Relaxed structures: F-43m GaN(100) on F-43m SiC(100)

2 cells of GaN(100) on 2 of SiC(100), with [001] along [001]; the film is strained by −3.2% and −3.2% in the plane and +3.4% along its normal. The learned potential PET-MAD placed the film on the substrate, for up to three pairs of terminations. DFT then relaxed up to 6 Å on each side of the interface, with the rest of the substrate held and the rest of the film rigid, and the same atoms of each slab alone.

The interface (18 C, 18 Ga, 18 N and 18 Si atoms), relaxed in r2SCAN+rVV10:
72
Lattice="3.0762 3.0762 0 -3.0762 3.0762 0 0 0 53.76" pbc="T T F"
Si 1.528 1.548 6.735
C 1.538 2.413 8.378
C -1.538 3.746 8.375
Si 0 0.004 9.315
Si -0.002 3.078 9.315
C -0.082 1.541 10.421
C 0.082 4.617 10.419
Si 1.538 1.54 11.482
Si -1.538 1.54 11.552
C -1.538 3.093 12.601
C 1.538 3.063 12.602
Si 0 0 13.687
Si 0 3.076 13.687
C 0 1.538 14.775
C 0 4.614 14.775
Si -1.538 1.538 15.863
Si 1.538 1.538 15.863
C -1.538 3.076 16.95
C 1.538 3.076 16.95
Si 0 0 18.038
Si 0 3.076 18.038
C 0 1.538 19.125
C 0 4.614 19.125
Si -1.538 1.538 20.213
Si 1.538 1.538 20.213
C -1.535 3.076 21.3
C 1.535 3.076 21.3
Si 0 0 22.382
Si 0 3.076 22.397
C 0 1.522 23.477
C 0 4.629 23.476
Si -1.538 1.538 24.567
Si 1.538 1.538 24.567
C -1.46 3.076 25.644
C 1.46 3.076 25.644
Si 0 3.075 26.746
Ga 0 6.152 26.714
N 0 1.65 27.848
N 0 4.5 27.848
Ga -1.538 4.613 29.006
Ga 1.538 4.613 29.006
N -1.555 3.075 30.162
N 1.555 3.075 30.162
Ga 0 3.075 31.311
Ga 0 6.151 31.334
N 0 1.542 32.479
N 0 4.607 32.479
Ga -1.538 4.613 33.638
Ga 1.538 4.613 33.638
N -1.538 3.075 34.801
N 1.538 3.075 34.801
Ga 0 3.075 35.963
Ga 0 6.151 35.963
N 0 1.536 37.126
N 0 4.613 37.126
Ga -1.538 4.613 38.288
Ga 1.538 4.613 38.288
N -1.538 3.075 39.451
N 1.538 3.075 39.451
Ga 0 3.075 40.614
Ga 0 6.151 40.614
N 0 1.536 41.776
N 0 4.613 41.776
Ga -1.538 1.538 42.933
Ga 1.538 1.538 42.933
N -1.54 3.073 44.09
N 1.537 3.077 44.091
Ga -0.001 0.001 45.255
Ga -0.003 3.078 45.254
N -0.114 1.54 46.428
N 0.111 4.614 46.43
Ga 1.536 1.539 47.044

The strained slab of F-43m GaN(100) alone (18 Ga and 18 N atoms), relaxed in r2SCAN+rVV10:
36
Lattice="3.0762 3.0762 0 -3.0762 3.0762 0 0 0 33.6" pbc="T T F"
Ga 0 6.149 6.872
N 0 1.651 7.492
N 0 4.494 7.492
Ga -1.538 4.611 8.665
Ga 1.538 4.611 8.665
N -1.535 3.073 9.837
N 1.534 3.073 9.836
Ga 0 3.074 10.994
Ga 0 6.15 10.992
N -0.001 1.535 12.152
N -0.001 4.612 12.152
Ga -1.539 4.613 13.31
Ga 1.537 4.613 13.31
N -1.539 3.075 14.473
N 1.537 3.075 14.473
Ga -0.001 3.075 15.635
Ga -0.001 6.151 15.635
N -0.001 1.537 16.798
N -0.001 4.613 16.798
Ga -1.539 4.613 17.96
Ga 1.537 4.613 17.96
N -1.539 3.075 19.123
N 1.537 3.075 19.123
Ga -0.001 3.075 20.285
Ga -0.001 6.151 20.285
N -0.001 1.537 21.448
N -0.001 4.613 21.448
Ga 1.537 1.539 22.605
Ga 1.537 4.614 22.605
N -1.541 3.073 23.761
N 1.536 3.077 23.763
Ga -0.004 3.078 24.925
Ga 3.075 3.077 24.926
N -0.115 1.54 26.1
N 0.11 4.614 26.102
Ga 1.535 1.539 26.716

The interface (18 C, 18 Ga, 18 N and 18 Si atoms), relaxed in r2SCAN+rVV10:
72
Lattice="3.0762 3.0762 0 -3.0762 3.0762 0 0 0 53.76" pbc="T T F"
C -1.54 3.111 6.612
Si -2.813 3.08 7.771
Si -0.267 3.081 7.769
C -0.004 1.541 8.82
C 0.003 4.617 8.82
Si 1.538 1.551 9.918
Si 1.539 4.606 9.921
C -1.54 3.078 10.993
C 1.538 3.078 10.998
Si 0 0 12.09
Si -0.002 3.076 12.089
C 0 1.538 13.169
C 0 4.614 13.169
Si -1.538 1.538 14.256
Si 1.538 1.538 14.256
C -1.538 3.076 15.344
C 1.538 3.076 15.344
Si 0 0 16.431
Si 0 3.076 16.431
C 0 1.538 17.519
C 0 4.614 17.519
Si -1.538 1.538 18.607
Si 1.538 1.538 18.607
C -1.538 3.076 19.694
C 1.538 3.076 19.694
Si 0 3.077 20.781
Si 0 6.151 20.781
C 0 1.538 21.863
C 0 4.614 21.873
Si -1.531 1.536 22.955
Si 1.532 1.537 22.954
C -1.537 3.075 24.043
C 1.538 3.074 24.044
Si -3.076 3.075 25.124
Si 0 3.073 25.124
N 0 4.612 26.117
C 0 1.536 26.152
Ga -1.517 1.536 27.37
Ga 1.517 1.536 27.37
N -1.538 3.073 28.535
N 1.538 3.074 28.535
Ga 0 0.001 29.692
Ga 0 3.07 29.692
N 0 4.611 30.847
N 0 1.535 30.854
Ga -1.537 4.612 32.008
Ga 1.537 4.612 32.008
N -1.538 3.074 33.166
N 1.538 3.074 33.166
Ga 0 3.074 34.329
Ga 0 6.15 34.329
N 0 1.535 35.492
N 0 4.612 35.492
Ga -1.538 4.612 36.654
Ga 1.538 4.612 36.654
N -1.538 3.074 37.817
N 1.538 3.074 37.817
Ga 0 3.074 38.979
Ga 0 6.15 38.979
N 0 1.535 40.142
N 0 4.612 40.142
Ga -1.538 4.612 41.304
Ga 1.538 4.612 41.304
N -1.536 3.073 42.471
N 1.532 3.073 42.464
Ga 0.009 3.075 43.627
Ga 3.064 3.076 43.61
N -0.012 1.525 44.789
N -0.011 4.625 44.788
Ga -1.562 1.764 45.947
Ga -1.56 4.388 45.945
N -1.351 3.078 47.167

The strained slab of F-43m GaN(100) alone (18 Ga and 18 N atoms), relaxed in r2SCAN+rVV10:
36
Lattice="3.0762 3.0762 0 -3.0762 3.0762 0 0 0 34.56" pbc="T T F"
N -0.003 4.978 6.815
Ga -1.326 4.582 7.982
Ga 1.32 4.582 7.982
N -1.512 3.058 9.15
N 1.507 3.058 9.15
Ga -0.003 0.003 10.287
Ga -0.003 3.063 10.332
N -0.002 1.522 11.472
N -0.002 4.619 11.468
Ga -1.537 4.611 12.628
Ga 1.532 4.611 12.628
N -1.54 3.073 13.786
N 1.536 3.073 13.786
Ga -0.002 3.073 14.949
Ga -0.002 6.149 14.949
N -0.002 1.535 16.112
N -0.002 4.611 16.112
Ga -1.54 4.611 17.274
Ga 1.536 4.611 17.274
N -1.54 3.073 18.437
N 1.536 3.073 18.437
Ga -0.002 3.073 19.599
Ga -0.002 6.149 19.599
N -0.002 1.535 20.762
N -0.002 4.611 20.762
Ga -1.54 4.611 21.924
Ga 1.536 4.611 21.924
N -1.537 3.073 23.091
N 1.53 3.073 23.084
Ga 0.008 3.075 24.247
Ga 3.062 3.076 24.23
N -0.014 1.525 25.409
N -0.013 4.625 25.408
Ga -1.563 1.764 26.567
Ga -1.562 4.388 26.565
N -1.352 3.077 27.787
